Relaxed structures from a DFT study of InMe3 adsorbed on Ir(111), with a quarter layer of O in fcc hollows (2×2)

They can include metastable forms and reference structures, such as a clean host or a free molecule. Learned potentials proposed many of the starting structures, and made any amorphous part.

A slab (C3H9InIr64O4), relaxed in vdW-DF2 with the first 32 atoms held:
81
Lattice="11.2731 0 0 -5.6365 9.7628 0 0 0 30.1484" pbc="T T F"
Ir 0 1.627 5.198
Ir 2.818 1.627 5.198
Ir 5.637 1.627 5.198
Ir 8.455 1.627 5.198
Ir -1.409 4.068 5.198
Ir 1.409 4.068 5.198
Ir 4.227 4.068 5.198
Ir 7.045 4.068 5.198
Ir -2.818 6.509 5.198
Ir 0 6.509 5.198
Ir 2.818 6.509 5.198
Ir 5.637 6.509 5.198
Ir -4.227 8.949 5.198
Ir -1.409 8.949 5.198
Ir 1.409 8.949 5.198
Ir 4.227 8.949 5.198
Ir 1.409 0.814 7.499
Ir 4.227 0.814 7.499
Ir 7.045 0.814 7.499
Ir 9.864 0.814 7.499
Ir 0 3.254 7.499
Ir 2.818 3.254 7.499
Ir 5.637 3.254 7.499
Ir 8.455 3.254 7.499
Ir -1.409 5.695 7.499
Ir 1.409 5.695 7.499
Ir 4.227 5.695 7.499
Ir 7.045 5.695 7.499
Ir -2.818 8.136 7.499
Ir 0 8.136 7.499
Ir 2.818 8.136 7.499
Ir 5.637 8.136 7.499
Ir -1.405 2.439 9.737
Ir -2.819 4.882 9.733
Ir 0.003 4.879 9.737
Ir 1.419 7.319 9.748
Ir 0.008 9.758 9.744
Ir 2.826 9.756 9.748
Ir 1.415 2.437 9.76
Ir 7.04 2.445 9.767
Ir 4.228 2.453 9.769
Ir 2.838 4.88 9.767
Ir 5.622 4.883 9.774
Ir -1.416 7.325 9.767
Ir 4.232 7.32 9.808
Ir 7.037 7.334 9.774
Ir -5.625 9.747 9.767
Ir -2.828 9.757 9.768
Ir -1.41 4.068 11.989
Ir 1.395 8.957 12.004
Ir 0.071 1.688 12.093
Ir 2.708 1.691 12.065
Ir 5.757 1.678 12.087
Ir 8.378 1.69 12.111
Ir 1.391 3.976 12.093
Ir 7.059 3.978 12.1
Ir -2.734 6.542 12.1
Ir -0.092 6.543 12.111
Ir 2.851 6.533 12.118
Ir 5.584 6.539 12.109
Ir -1.393 8.819 12.087
Ir 4.223 8.909 12.117
Ir 4.231 4.036 12.178
Ir -4.198 8.962 12.178
O 4.235 0.809 13.205
O 9.868 0.901 13.314
O 1.335 5.648 13.313
O 7.099 5.664 13.311
C 4.219 3.925 14.344
C -4.107 9.027 14.344
In 4.107 7.391 14.439
H 4.237 2.88 14.651
H 3.309 4.392 14.727
H 5.108 4.427 14.732
H -4.096 8.007 14.731
H -3.194 9.535 14.65
H -4.967 9.58 14.728
C 4.227 7.334 16.643
H 5.131 6.786 16.9
H 3.342 6.827 17.017
H 4.276 8.359 17.003
